Relaxed structures from a DFT study of the bcc Mo(110) / fcc Ir(111) junction

They can include metastable forms and reference structures, such as a clean host or a free molecule. Learned potentials proposed many of the starting structures, and made any amorphous part.

The stack (Ir75Mo70), relaxed in r2SCAN under constraints:
145
Lattice="8.1712 0 0 1.4377 11.8892 0 0 0 34" pbc="T T F"
Mo 1.51 0.425 6.5
Mo 4.531 1.274 6.5
Mo 7.552 2.123 6.5
Mo 2.402 2.972 6.5
Mo 5.423 3.822 6.5
Mo 8.444 4.671 6.5
Mo 3.294 5.52 6.5
Mo 6.315 6.369 6.5
Mo 1.165 7.218 6.5
Mo 4.186 8.068 6.5
Mo 7.207 8.917 6.5
Mo 2.056 9.766 6.5
Mo 5.077 10.615 6.5
Mo 8.098 11.465 6.5
Mo 0 0 8.74
Mo 3.021 0.849 8.74
Mo 6.042 1.698 8.74
Mo 0.892 2.548 8.74
Mo 3.913 3.397 8.74
Mo 6.934 4.246 8.74
Mo 1.783 5.095 8.74
Mo 4.804 5.945 8.74
Mo 7.825 6.794 8.74
Mo 2.675 7.643 8.74
Mo 5.696 8.492 8.74
Mo 8.717 9.341 8.74
Mo 3.567 10.191 8.74
Mo 6.588 11.04 8.74
Mo 1.518 0.422 10.981
Mo 4.542 1.282 10.977
Mo 7.559 2.119 10.986
Mo 2.403 2.966 10.987
Mo 5.424 3.828 10.989
Mo 8.437 4.671 10.984
Mo 3.283 5.513 10.975
Mo 6.308 6.373 10.984
Mo 1.161 7.22 10.977
Mo 4.18 8.065 10.968
Mo 7.205 8.918 10.979
Mo 2.06 9.766 10.976
Mo 5.085 10.622 10.967
Mo 8.105 11.462 10.982
Mo 3.071 0.836 13.215
Mo 6.085 1.703 13.225
Mo 0.895 2.538 13.22
Mo 3.911 3.4 13.228
Mo 6.922 4.243 13.223
Mo 1.74 5.088 13.213
Mo 4.757 5.97 13.219
Mo 7.783 6.792 13.216
Mo 2.644 7.631 13.213
Mo 5.678 8.529 13.2
Mo 8.717 9.335 13.216
Mo 3.588 10.174 13.202
Mo 6.623 11.059 13.215
Mo 1.478 11.878 13.222
Mo 1.622 0.366 15.413
Mo 2.393 2.901 15.398
Mo 5.421 3.938 15.438
Mo 6.212 6.449 15.4
Mo 4.742 1.387 15.471
Mo 7.64 2.04 15.539
Mo 8.325 4.671 15.512
Mo 3.095 5.454 15.461
Mo 1.094 7.237 15.475
Mo 4.114 8.076 15.454
Mo 7.155 8.903 15.469
Mo 2.102 9.752 15.455
Mo 5.181 10.676 15.455
Mo 8.156 11.378 15.51
Ir 3.737 0.842 17.723
Ir 6.537 0.925 17.731
Ir 1.229 5.658 17.702
Ir 2.551 8.013 17.656
Ir 5.384 8.014 17.69
Ir 3.842 10.369 17.652
Ir 6.663 10.423 17.685
Ir 1.065 0.955 17.803
Ir 5.202 3.201 17.822
Ir 2.532 3.335 17.837
Ir 7.984 3.304 17.813
Ir 6.702 5.582 17.754
Ir 4.014 5.653 17.773
Ir 8.061 7.992 17.771
Ir 9.35 10.421 17.788
Ir 2.483 1.691 19.997
Ir 5.198 1.654 20.013
Ir 7.922 1.684 20.041
Ir 6.609 4.043 20.008
Ir 1.175 4.069 20.038
Ir 3.905 4.085 20.016
Ir 2.575 6.448 19.984
Ir 8.004 6.438 19.995
Ir 5.298 6.47 19.993
Ir 1.187 8.825 19.982
Ir 3.925 8.822 19.957
Ir 6.637 8.841 19.991
Ir 2.546 11.209 19.977
Ir 5.272 11.188 19.974
Ir 7.986 11.206 20.017
Ir 2.482 0.101 22.207
Ir 5.196 0.098 22.219
Ir 7.935 0.103 22.219
Ir 1.138 2.486 22.223
Ir 3.859 2.484 22.216
Ir 6.575 2.483 22.223
Ir 2.531 4.874 22.219
Ir 5.255 4.871 22.216
Ir 7.974 4.864 22.219
Ir 1.19 7.241 22.204
Ir 3.913 7.248 22.203
Ir 6.644 7.248 22.209
Ir 2.558 9.616 22.196
Ir 5.273 9.617 22.203
Ir 8.008 9.62 22.209
Ir 1.132 0.903 24.401
Ir 3.856 0.903 24.401
Ir 6.579 0.903 24.401
Ir 2.509 3.281 24.401
Ir 5.233 3.281 24.401
Ir 7.956 3.281 24.401
Ir 1.162 5.659 24.401
Ir 3.886 5.659 24.401
Ir 6.61 5.659 24.401
Ir 2.539 8.036 24.401
Ir 5.263 8.036 24.401
Ir 7.987 8.036 24.401
Ir 3.916 10.414 24.401
Ir 6.64 10.414 24.401
Ir 9.364 10.414 24.401
Ir 2.496 1.699 26.614
Ir 5.22 1.699 26.614
Ir 7.944 1.699 26.614
Ir 1.15 4.077 26.614
Ir 3.873 4.077 26.614
Ir 6.597 4.077 26.614
Ir 2.527 6.454 26.614
Ir 5.25 6.454 26.614
Ir 7.974 6.454 26.614
Ir 1.18 8.832 26.614
Ir 3.904 8.832 26.614
Ir 6.628 8.832 26.614
Ir 2.557 11.21 26.614
Ir 5.281 11.21 26.614
Ir 8.005 11.21 26.614

The stack (Ir75Mo70), relaxed in r2SCAN under constraints:
145
Lattice="8.1712 0 0 1.4377 11.8892 0 0 0 34" pbc="T T F"
Mo 1.51 0.425 6.5
Mo 4.531 1.274 6.5
Mo 7.552 2.123 6.5
Mo 2.402 2.972 6.5
Mo 5.423 3.822 6.5
Mo 8.444 4.671 6.5
Mo 3.294 5.52 6.5
Mo 6.315 6.369 6.5
Mo 1.165 7.218 6.5
Mo 4.186 8.068 6.5
Mo 7.207 8.917 6.5
Mo 2.056 9.766 6.5
Mo 5.077 10.615 6.5
Mo 8.098 11.465 6.5
Mo 0 0 8.74
Mo 3.021 0.849 8.74
Mo 6.042 1.698 8.74
Mo 0.892 2.548 8.74
Mo 3.913 3.397 8.74
Mo 6.934 4.246 8.74
Mo 1.783 5.095 8.74
Mo 4.804 5.945 8.74
Mo 7.825 6.794 8.74
Mo 2.675 7.643 8.74
Mo 5.696 8.492 8.74
Mo 8.717 9.341 8.74
Mo 3.567 10.191 8.74
Mo 6.588 11.04 8.74
Mo 1.521 0.432 10.976
Mo 4.538 1.275 10.985
Mo 7.552 2.116 10.99
Mo 2.401 2.978 10.987
Mo 5.416 3.826 10.987
Mo 8.434 4.661 10.978
Mo 3.286 5.521 10.98
Mo 6.308 6.372 10.982
Mo 1.158 7.211 10.967
Mo 4.182 8.068 10.975
Mo 7.208 8.916 10.978
Mo 2.062 9.768 10.968
Mo 5.081 10.615 10.976
Mo 8.106 11.462 10.983
Mo 3.065 0.858 13.212
Mo 6.054 1.704 13.223
Mo 0.893 2.543 13.229
Mo 3.908 3.407 13.225
Mo 6.888 4.241 13.225
Mo 1.734 5.104 13.214
Mo 4.764 5.957 13.223
Mo 7.788 6.773 13.212
Mo 2.655 7.653 13.201
Mo 5.697 8.5 13.214
Mo 8.735 9.303 13.197
Mo 3.598 10.201 13.21
Mo 6.631 11.045 13.214
Mo 1.484 11.866 13.219
Mo 2.4 3.034 15.411
Mo 3.179 5.572 15.426
Mo 1.059 7.156 15.449
Mo 2.123 9.749 15.45
Mo 8.197 11.382 15.398
Mo 1.698 0.479 15.464
Mo 4.649 1.287 15.508
Mo 7.555 2.001 15.456
Mo 5.34 3.918 15.542
Mo 8.237 4.556 15.472
Mo 6.261 6.464 15.513
Mo 4.142 8.084 15.455
Mo 7.26 8.935 15.467
Mo 5.151 10.606 15.469
Ir 2.417 7.497 17.622
Ir 3.701 9.848 17.631
Ir 3.578 0.313 17.682
Ir 6.281 0.392 17.733
Ir 6.461 5.038 17.721
Ir 1.1 5.134 17.693
Ir 7.77 7.432 17.671
Ir 9.038 9.85 17.677
Ir 0.8 0.323 17.774
Ir 5.003 2.664 17.807
Ir 7.797 2.775 17.82
Ir 3.767 5.028 17.812
Ir 5.082 7.45 17.784
Ir 6.361 9.874 17.758
Ir 2.293 2.647 17.853
Ir 0.909 1.883 20.029
Ir 3.648 1.893 20.049
Ir 6.377 1.931 20.011
Ir 2.338 4.292 20.008
Ir 7.801 4.335 20.018
Ir 0.987 6.68 19.97
Ir 3.709 6.67 19.981
Ir 6.448 6.652 20.021
Ir 2.322 9.043 19.951
Ir 5.061 9.049 19.984
Ir 7.786 9.013 19.998
Ir 3.671 11.41 19.983
Ir 6.41 11.426 19.996
Ir 9.113 11.382 19.998
Ir 5.086 4.287 20.051
Ir 0.915 0.315 22.222
Ir 3.642 0.317 22.213
Ir 6.369 0.323 22.214
Ir 2.294 2.699 22.233
Ir 5.025 2.701 22.232
Ir 7.751 2.7 22.224
Ir 0.969 5.08 22.22
Ir 3.68 5.082 22.229
Ir 6.41 5.082 22.236
Ir 2.342 7.458 22.2
Ir 5.059 7.458 22.217
Ir 7.787 7.455 22.224
Ir 3.709 9.83 22.2
Ir 6.434 9.833 22.215
Ir 9.157 9.827 22.216
Ir 2.288 1.117 24.402
Ir 5.012 1.117 24.402
Ir 7.736 1.117 24.402
Ir 0.942 3.495 24.402
Ir 3.665 3.495 24.402
Ir 6.389 3.495 24.402
Ir 2.319 5.873 24.402
Ir 5.042 5.873 24.402
Ir 7.766 5.873 24.402
Ir 3.696 8.25 24.402
Ir 6.419 8.25 24.402
Ir 9.143 8.25 24.402
Ir 2.349 10.628 24.402
Ir 5.073 10.628 24.402
Ir 7.796 10.628 24.402
Ir 0.929 1.913 26.616
Ir 3.653 1.913 26.616
Ir 6.376 1.913 26.616
Ir 2.306 4.291 26.616
Ir 5.03 4.291 26.616
Ir 7.754 4.291 26.616
Ir 0.959 6.668 26.616
Ir 3.683 6.668 26.616
Ir 6.407 6.668 26.616
Ir 2.336 9.046 26.616
Ir 5.06 9.046 26.616
Ir 7.784 9.046 26.616
Ir 3.713 11.424 26.616
Ir 6.437 11.424 26.616
Ir 9.161 11.424 26.616

The stack (Ir74Mo70), relaxed in r2SCAN under constraints:
144
Lattice="8.1712 0 0 1.4377 11.8892 0 0 0 34" pbc="T T F"
Mo 1.51 0.425 6.5
Mo 4.531 1.274 6.5
Mo 7.552 2.123 6.5
Mo 2.402 2.972 6.5
Mo 5.423 3.822 6.5
Mo 8.444 4.671 6.5
Mo 3.294 5.52 6.5
Mo 6.315 6.369 6.5
Mo 1.165 7.218 6.5
Mo 4.186 8.068 6.5
Mo 7.207 8.917 6.5
Mo 2.056 9.766 6.5
Mo 5.077 10.615 6.5
Mo 8.098 11.465 6.5
Mo 0 0 8.74
Mo 3.021 0.849 8.74
Mo 6.042 1.698 8.74
Mo 0.892 2.548 8.74
Mo 3.913 3.397 8.74
Mo 6.934 4.246 8.74
Mo 1.783 5.095 8.74
Mo 4.804 5.945 8.74
Mo 7.825 6.794 8.74
Mo 2.675 7.643 8.74
Mo 5.696 8.492 8.74
Mo 8.717 9.341 8.74
Mo 3.567 10.191 8.74
Mo 6.588 11.04 8.74
Mo 1.506 0.409 10.988
Mo 4.523 1.261 10.981
Mo 7.544 2.119 10.979
Mo 2.398 2.96 10.973
Mo 5.418 3.82 10.959
Mo 8.444 4.671 10.967
Mo 3.299 5.524 10.961
Mo 6.32 6.388 10.973
Mo 1.173 7.222 10.98
Mo 4.194 8.079 10.985
Mo 7.213 8.935 10.99
Mo 2.061 9.762 10.992
Mo 5.078 10.614 11.001
Mo 8.097 11.466 10.993
Mo 2.982 0.819 13.244
Mo 5.995 1.721 13.207
Mo 0.853 2.526 13.189
Mo 3.885 3.398 13.184
Mo 6.919 4.278 13.178
Mo 1.784 5.076 13.184
Mo 4.824 5.946 13.187
Mo 7.861 6.819 13.195
Mo 2.72 7.625 13.217
Mo 8.757 9.348 13.233
Mo 9.588 11.875 13.225
Mo 5.741 8.525 13.254
Mo 3.597 10.178 13.284
Mo 6.569 11.056 13.285
Mo 4.357 1.298 15.433
Mo 7.469 2.231 15.405
Mo 2.307 2.947 15.417
Mo 5.364 3.863 15.423
Mo 8.416 4.658 15.393
Mo 3.334 5.484 15.42
Mo 6.407 6.409 15.435
Mo 4.358 8.041 15.431
Mo 1.369 0.352 15.482
Mo 1.219 7.089 15.455
Mo 7.372 9.008 15.486
Mo 2.146 9.617 15.502
Mo 8.068 11.606 15.459
Mo 5.108 10.613 15.788
Ir 3.716 3.512 17.595
Ir 4.998 5.889 17.597
Ir 2.429 1.129 17.666
Ir 7.815 1.097 17.689
Ir 1.004 3.504 17.669
Ir 6.5 3.511 17.698
Ir 2.299 5.929 17.722
Ir 7.793 5.938 17.665
Ir 6.282 8.282 17.67
Ir 9.085 8.389 17.683
Ir 7.667 10.61 17.744
Ir 5.135 1.13 17.77
Ir 3.6 8.347 17.767
Ir 2.385 10.745 17.783
Ir 0.96 1.945 19.927
Ir 3.699 1.952 19.92
Ir 6.427 1.98 19.947
Ir 2.308 4.324 19.911
Ir 5.039 4.345 19.906
Ir 7.756 4.36 19.94
Ir 0.933 6.738 19.95
Ir 3.663 6.714 19.913
Ir 6.389 6.709 19.921
Ir 5.027 9.103 19.92
Ir 9.145 11.446 19.95
Ir 3.756 11.468 19.938
Ir 6.413 11.453 19.924
Ir 2.314 9.121 19.967
Ir 7.733 9.076 19.95
Ir 0.923 0.377 22.147
Ir 6.359 0.379 22.148
Ir 2.307 2.751 22.139
Ir 5.034 2.76 22.143
Ir 7.764 2.761 22.148
Ir 0.96 5.136 22.14
Ir 3.671 5.126 22.137
Ir 6.391 5.13 22.142
Ir 2.321 7.513 22.149
Ir 5.033 7.508 22.14
Ir 3.644 0.383 22.151
Ir 7.75 7.506 22.153
Ir 3.694 9.893 22.157
Ir 6.406 9.889 22.151
Ir 9.126 9.891 22.159
Ir 2.279 1.173 24.336
Ir 5.003 1.173 24.336
Ir 7.726 1.173 24.336
Ir 0.932 3.551 24.336
Ir 3.656 3.551 24.336
Ir 6.38 3.551 24.336
Ir 2.309 5.929 24.336
Ir 5.033 5.929 24.336
Ir 7.757 5.929 24.336
Ir 3.686 8.307 24.336
Ir 6.41 8.307 24.336
Ir 9.134 8.307 24.336
Ir 2.339 10.685 24.336
Ir 5.063 10.685 24.336
Ir 7.787 10.685 24.336
Ir 0.92 1.969 26.549
Ir 3.643 1.969 26.549
Ir 6.367 1.969 26.549
Ir 2.297 4.347 26.549
Ir 5.02 4.347 26.549
Ir 7.744 4.347 26.549
Ir 0.95 6.725 26.549
Ir 3.674 6.725 26.549
Ir 6.397 6.725 26.549
Ir 2.327 9.102 26.549
Ir 5.051 9.102 26.549
Ir 7.774 9.102 26.549
Ir 3.704 11.48 26.549
Ir 6.428 11.48 26.549
Ir 9.151 11.48 26.549

The stack (Ir74Mo70), relaxed in r2SCAN under constraints:
144
Lattice="8.1712 0 0 1.4377 11.8892 0 0 0 34" pbc="T T F"
Mo 1.51 0.425 6.5
Mo 4.531 1.274 6.5
Mo 7.552 2.123 6.5
Mo 2.402 2.972 6.5
Mo 5.423 3.822 6.5
Mo 8.444 4.671 6.5
Mo 3.294 5.52 6.5
Mo 6.315 6.369 6.5
Mo 1.165 7.218 6.5
Mo 4.186 8.068 6.5
Mo 7.207 8.917 6.5
Mo 2.056 9.766 6.5
Mo 5.077 10.615 6.5
Mo 8.098 11.465 6.5
Mo 0 0 8.74
Mo 3.021 0.849 8.74
Mo 6.042 1.698 8.74
Mo 0.892 2.548 8.74
Mo 3.913 3.397 8.74
Mo 6.934 4.246 8.74
Mo 1.783 5.095 8.74
Mo 4.804 5.945 8.74
Mo 7.825 6.794 8.74
Mo 2.675 7.643 8.74
Mo 5.696 8.492 8.74
Mo 8.717 9.341 8.74
Mo 3.567 10.191 8.74
Mo 6.588 11.04 8.74
Mo 1.512 0.428 10.98
Mo 4.53 1.28 10.981
Mo 7.556 2.119 10.977
Mo 2.4 2.977 10.982
Mo 5.419 3.822 10.982
Mo 8.444 4.667 10.977
Mo 3.293 5.524 10.982
Mo 6.314 6.368 10.975
Mo 1.166 7.215 10.981
Mo 4.187 8.067 10.976
Mo 7.21 8.916 10.979
Mo 2.06 9.761 10.979
Mo 5.079 10.619 10.976
Mo 8.099 11.463 10.977
Mo 3.02 0.851 13.21
Mo 6.039 1.675 13.211
Mo 0.893 2.547 13.225
Mo 3.887 3.412 13.231
Mo 6.934 4.229 13.202
Mo 4.794 5.951 13.221
Mo 7.826 6.762 13.204
Mo 2.692 7.632 13.241
Mo 5.711 8.479 13.208
Mo 8.726 9.324 13.221
Mo 3.588 10.169 13.209
Mo 6.606 11.036 13.217
Mo 1.438 11.85 13.218
Mo 1.784 5.088 13.253
Mo 1.558 0.319 15.413
Mo 7.611 2.02 15.401
Mo 5.413 3.776 15.401
Mo 1.135 7.123 15.444
Mo 7.259 8.825 15.443
Mo 5.198 10.602 15.428
Mo 4.473 1.304 15.461
Mo 2.351 3.03 15.54
Mo 8.355 4.638 15.538
Mo 6.278 6.317 15.453
Mo 4.269 8.142 15.525
Mo 2.032 9.69 15.477
Mo 8.069 11.434 15.543
Mo 3.361 5.609 15.572
Ir 3.609 10.458 17.444
Ir 6.077 2.079 17.463
Ir 2.5 7.88 17.457
Ir 0.043 0.304 17.56
Ir 2.513 1.36 17.599
Ir 0.419 2.952 17.634
Ir 3.951 3.84 17.575
Ir 6.503 4.648 17.609
Ir 1.747 5.212 17.608
Ir 7.739 7.028 17.586
Ir 8.598 9.729 17.59
Ir 6.15 11.767 17.648
Ir 4.919 6.745 17.709
Ir 5.998 9.166 17.696
Ir 2.19 3.57 19.814
Ir 3.527 5.911 19.835
Ir 6.275 1.144 19.943
Ir 0.85 1.213 19.931
Ir 4.978 3.549 19.946
Ir 0.833 5.988 19.934
Ir 6.323 5.978 19.942
Ir 7.697 8.368 19.898
Ir 3.615 1.157 19.957
Ir 7.634 3.577 19.97
Ir 4.893 8.303 19.952
Ir 2.228 8.352 19.97
Ir 3.603 10.702 19.998
Ir 6.307 10.655 19.998
Ir 9.088 10.74 19.958
Ir 2.203 2.002 22.127
Ir 4.924 1.995 22.14
Ir 7.644 1.993 22.138
Ir 0.848 4.372 22.121
Ir 3.565 4.366 22.109
Ir 2.224 6.746 22.124
Ir 4.932 6.741 22.145
Ir 7.668 6.759 22.146
Ir 3.598 9.126 22.146
Ir 6.288 4.392 22.154
Ir 6.321 9.101 22.165
Ir 9.035 9.131 22.154
Ir 2.258 11.52 22.158
Ir 4.986 11.505 22.157
Ir 7.705 11.49 22.157
Ir 2.178 0.411 24.332
Ir 4.902 0.411 24.332
Ir 7.625 0.411 24.332
Ir 0.831 2.789 24.332
Ir 3.555 2.789 24.332
Ir 6.279 2.789 24.332
Ir 2.208 5.167 24.332
Ir 4.932 5.167 24.332
Ir 7.656 5.167 24.332
Ir 3.585 7.545 24.332
Ir 6.309 7.545 24.332
Ir 9.033 7.545 24.332
Ir 2.239 9.922 24.332
Ir 4.962 9.922 24.332
Ir 7.686 9.922 24.332
Ir 0.819 1.207 26.545
Ir 3.542 1.207 26.545
Ir 6.266 1.207 26.545
Ir 2.196 3.585 26.545
Ir 4.919 3.585 26.545
Ir 7.643 3.585 26.545
Ir 0.849 5.963 26.545
Ir 3.573 5.963 26.545
Ir 6.296 5.963 26.545
Ir 2.226 8.34 26.545
Ir 4.95 8.34 26.545
Ir 7.673 8.34 26.545
Ir 3.603 10.718 26.545
Ir 6.327 10.718 26.545
Ir 9.05 10.718 26.545

The stack (Ir74Mo70), relaxed in r2SCAN under constraints:
144
Lattice="8.1712 0 0 1.4377 11.8892 0 0 0 34" pbc="T T F"
Mo 1.51 0.425 6.5
Mo 4.531 1.274 6.5
Mo 7.552 2.123 6.5
Mo 2.402 2.972 6.5
Mo 5.423 3.822 6.5
Mo 8.444 4.671 6.5
Mo 3.294 5.52 6.5
Mo 6.315 6.369 6.5
Mo 1.165 7.218 6.5
Mo 4.186 8.068 6.5
Mo 7.207 8.917 6.5
Mo 2.056 9.766 6.5
Mo 5.077 10.615 6.5
Mo 8.098 11.465 6.5
Mo 0 0 8.74
Mo 3.021 0.849 8.74
Mo 6.042 1.698 8.74
Mo 0.892 2.548 8.74
Mo 3.913 3.397 8.74
Mo 6.934 4.246 8.74
Mo 1.783 5.095 8.74
Mo 4.804 5.945 8.74
Mo 7.825 6.794 8.74
Mo 2.675 7.643 8.74
Mo 5.696 8.492 8.74
Mo 8.717 9.341 8.74
Mo 3.567 10.191 8.74
Mo 6.588 11.04 8.74
Mo 1.519 0.438 10.981
Mo 4.536 1.289 10.989
Mo 7.553 2.121 10.993
Mo 2.401 2.974 11.001
Mo 5.418 3.827 10.992
Mo 8.438 4.651 10.991
Mo 3.286 5.507 10.985
Mo 6.306 6.365 10.979
Mo 1.159 7.199 10.973
Mo 4.181 8.063 10.961
Mo 7.206 8.916 10.967
Mo 2.062 9.768 10.959
Mo 5.082 10.627 10.972
Mo 8.107 11.469 10.978
Mo 3.058 0.879 13.243
Mo 6.062 1.714 13.223
Mo 6.892 4.24 13.234
Mo 4.76 5.961 13.219
Mo 7.789 6.769 13.195
Mo 2.657 7.64 13.186
Mo 5.697 8.51 13.184
Mo 8.733 9.309 13.175
Mo 3.595 10.19 13.183
Mo 6.628 11.062 13.189
Mo 1.484 11.868 13.207
Mo 0.911 2.531 13.289
Mo 3.881 3.409 13.286
Mo 1.739 5.062 13.255
Mo 1.68 0.398 15.444
Mo 3.127 5.551 15.438
Mo 1.07 7.178 15.431
Mo 4.147 8.104 15.419
Mo 7.239 8.934 15.394
Mo 2.112 9.721 15.42
Mo 5.172 10.64 15.413
Mo 8.181 11.363 15.399
Mo 4.666 1.343 15.485
Mo 7.578 1.981 15.466
Mo 5.329 3.971 15.513
Mo 8.281 4.58 15.484
Mo 6.265 6.5 15.465
Mo 2.369 2.97 15.79
Ir 7.853 7.633 17.648
Ir 2.486 7.685 17.575
Ir 3.752 10.069 17.573
Ir 3.582 0.575 17.654
Ir 6.373 0.581 17.682
Ir 8.01 2.972 17.735
Ir 6.571 5.177 17.673
Ir 1.21 5.296 17.655
Ir 5.173 7.647 17.721
Ir 6.456 10.068 17.658
Ir 9.133 10.06 17.682
Ir 0.885 0.548 17.777
Ir 5.089 2.826 17.783
Ir 3.882 5.224 17.774
Ir 1.063 2.124 19.925
Ir 3.716 2.09 19.939
Ir 2.454 4.466 19.92
Ir 7.92 4.504 19.948
Ir 1.089 6.868 19.922
Ir 3.81 6.87 19.917
Ir 2.429 9.225 19.901
Ir 7.881 9.2 19.945
Ir 5.159 9.257 19.91
Ir 3.767 11.604 19.919
Ir 6.505 11.627 19.927
Ir 6.505 2.117 19.951
Ir 5.185 4.453 19.973
Ir 6.55 6.831 19.954
Ir 9.193 11.578 19.956
Ir 3.74 0.512 22.14
Ir 6.473 0.514 22.149
Ir 2.407 2.893 22.133
Ir 2.445 7.648 22.139
Ir 5.164 7.645 22.145
Ir 3.812 10.019 22.135
Ir 6.534 10.028 22.143
Ir 1.018 0.51 22.152
Ir 5.127 2.885 22.162
Ir 7.863 2.894 22.154
Ir 1.072 5.272 22.15
Ir 3.787 5.27 22.156
Ir 6.51 5.269 22.163
Ir 7.885 7.639 22.16
Ir 9.262 10.015 22.157
Ir 2.392 1.307 24.333
Ir 5.115 1.307 24.333
Ir 7.839 1.307 24.333
Ir 1.045 3.685 24.333
Ir 3.769 3.685 24.333
Ir 6.492 3.685 24.333
Ir 2.422 6.063 24.333
Ir 5.146 6.063 24.333
Ir 7.869 6.063 24.333
Ir 1.075 8.441 24.333
Ir 3.799 8.441 24.333
Ir 6.523 8.441 24.333
Ir 2.452 10.819 24.333
Ir 5.176 10.819 24.333
Ir 7.9 10.819 24.333
Ir 1.032 2.103 26.547
Ir 3.756 2.103 26.547
Ir 6.48 2.103 26.547
Ir 2.409 4.481 26.547
Ir 5.133 4.481 26.547
Ir 7.857 4.481 26.547
Ir 1.063 6.859 26.547
Ir 3.786 6.859 26.547
Ir 6.51 6.859 26.547
Ir 2.44 9.237 26.547
Ir 5.163 9.237 26.547
Ir 7.887 9.237 26.547
Ir 3.817 11.614 26.547
Ir 6.54 11.614 26.547
Ir 9.264 11.614 26.547

The stack (Ir75Mo71), relaxed in r2SCAN under constraints:
146
Lattice="8.1712 0 0 1.4377 11.8892 0 0 0 34" pbc="T T F"
Mo 1.51 0.425 6.5
Mo 4.531 1.274 6.5
Mo 7.552 2.123 6.5
Mo 2.402 2.972 6.5
Mo 5.423 3.822 6.5
Mo 8.444 4.671 6.5
Mo 3.294 5.52 6.5
Mo 6.315 6.369 6.5
Mo 1.165 7.218 6.5
Mo 4.186 8.068 6.5
Mo 7.207 8.917 6.5
Mo 2.056 9.766 6.5
Mo 5.077 10.615 6.5
Mo 8.098 11.465 6.5
Mo 0 0 8.74
Mo 3.021 0.849 8.74
Mo 6.042 1.698 8.74
Mo 0.892 2.548 8.74
Mo 3.913 3.397 8.74
Mo 6.934 4.246 8.74
Mo 1.783 5.095 8.74
Mo 4.804 5.945 8.74
Mo 7.825 6.794 8.74
Mo 2.675 7.643 8.74
Mo 5.696 8.492 8.74
Mo 8.717 9.341 8.74
Mo 3.567 10.191 8.74
Mo 6.588 11.04 8.74
Mo 7.201 8.926 10.943
Mo 8.113 11.463 10.939
Mo 1.539 0.411 10.969
Mo 4.546 1.289 10.981
Mo 7.566 2.123 10.964
Mo 2.416 2.974 10.992
Mo 5.423 3.837 10.993
Mo 8.435 4.658 10.984
Mo 3.269 5.521 10.99
Mo 6.299 6.374 10.973
Mo 1.143 7.204 10.974
Mo 4.161 8.074 10.97
Mo 2.061 9.753 10.966
Mo 5.08 10.62 10.97
Mo 3.128 0.833 13.234
Mo 6.116 1.684 13.186
Mo 0.976 2.446 13.22
Mo 1.6 5.043 13.244
Mo 4.755 6.049 13.247
Mo 7.731 6.839 13.186
Mo 2.555 7.633 13.229
Mo 5.682 8.546 13.219
Mo 8.705 9.358 13.168
Mo 3.572 10.175 13.231
Mo 6.647 11.055 13.194
Mo 1.513 11.853 13.175
Mo 4.027 3.462 13.261
Mo 6.894 4.258 13.263
Mo 1.866 0.572 15.574
Mo 7.391 0.62 15.613
Mo 4.708 0.66 15.629
Mo 9.013 7.669 15.609
Mo 3.679 7.796 15.58
Mo 2.074 10.039 15.579
Mo 7.544 10.076 15.621
Mo 4.894 10.207 15.588
Mo 3.272 2.908 15.659
Mo 6.11 2.937 15.676
Mo 0.612 3.082 15.676
Mo 4.938 5.228 15.682
Mo 2.319 5.417 15.651
Mo 7.639 5.359 15.669
Mo 6.275 7.672 15.651
Ir 2.034 2.151 17.835
Ir 4.772 2.169 17.836
Ir 7.502 2.154 17.846
Ir 2.16 6.945 17.809
Ir 4.865 6.909 17.827
Ir 7.602 6.927 17.834
Ir 3.49 9.318 17.779
Ir 6.2 9.296 17.806
Ir 8.936 9.292 17.79
Ir 2.1 11.661 17.794
Ir 4.821 11.692 17.801
Ir 7.547 11.668 17.808
Ir 3.484 4.535 17.861
Ir 6.224 4.543 17.868
Ir 0.78 4.572 17.852
Ir 2.052 0.578 20.079
Ir 4.781 0.581 20.078
Ir 7.502 0.577 20.077
Ir 0.717 2.966 20.088
Ir 3.436 2.954 20.093
Ir 6.164 2.957 20.094
Ir 4.836 5.339 20.094
Ir 7.559 5.342 20.094
Ir 2.116 5.353 20.091
Ir 3.489 7.729 20.073
Ir 6.208 7.722 20.081
Ir 8.934 7.72 20.082
Ir 2.124 10.094 20.072
Ir 4.849 10.101 20.07
Ir 7.572 10.094 20.071
Ir 0.7 1.377 22.3
Ir 3.422 1.375 22.303
Ir 6.15 1.376 22.301
Ir 2.082 3.759 22.305
Ir 4.804 3.754 22.305
Ir 7.532 3.758 22.306
Ir 0.745 6.139 22.306
Ir 3.47 6.14 22.304
Ir 6.191 6.137 22.305
Ir 2.117 8.514 22.3
Ir 4.842 8.518 22.3
Ir 7.564 8.513 22.298
Ir 3.486 10.888 22.3
Ir 6.213 10.89 22.298
Ir 8.936 10.886 22.298
Ir 2.07 2.176 24.488
Ir 4.794 2.176 24.488
Ir 7.518 2.176 24.488
Ir 0.724 4.554 24.488
Ir 3.448 4.554 24.488
Ir 6.171 4.554 24.488
Ir 2.101 6.931 24.488
Ir 4.825 6.931 24.488
Ir 7.548 6.931 24.488
Ir 3.478 9.309 24.488
Ir 6.202 9.309 24.488
Ir 8.925 9.309 24.488
Ir 2.131 11.687 24.488
Ir 4.855 11.687 24.488
Ir 7.579 11.687 24.488
Ir 2.058 0.594 26.701
Ir 4.782 0.594 26.701
Ir 7.505 0.594 26.701
Ir 0.711 2.972 26.701
Ir 3.435 2.972 26.701
Ir 6.159 2.972 26.701
Ir 2.088 5.349 26.701
Ir 4.812 5.349 26.701
Ir 7.536 5.349 26.701
Ir 3.465 7.727 26.701
Ir 6.189 7.727 26.701
Ir 8.913 7.727 26.701
Ir 2.119 10.105 26.701
Ir 4.842 10.105 26.701
Ir 7.566 10.105 26.701
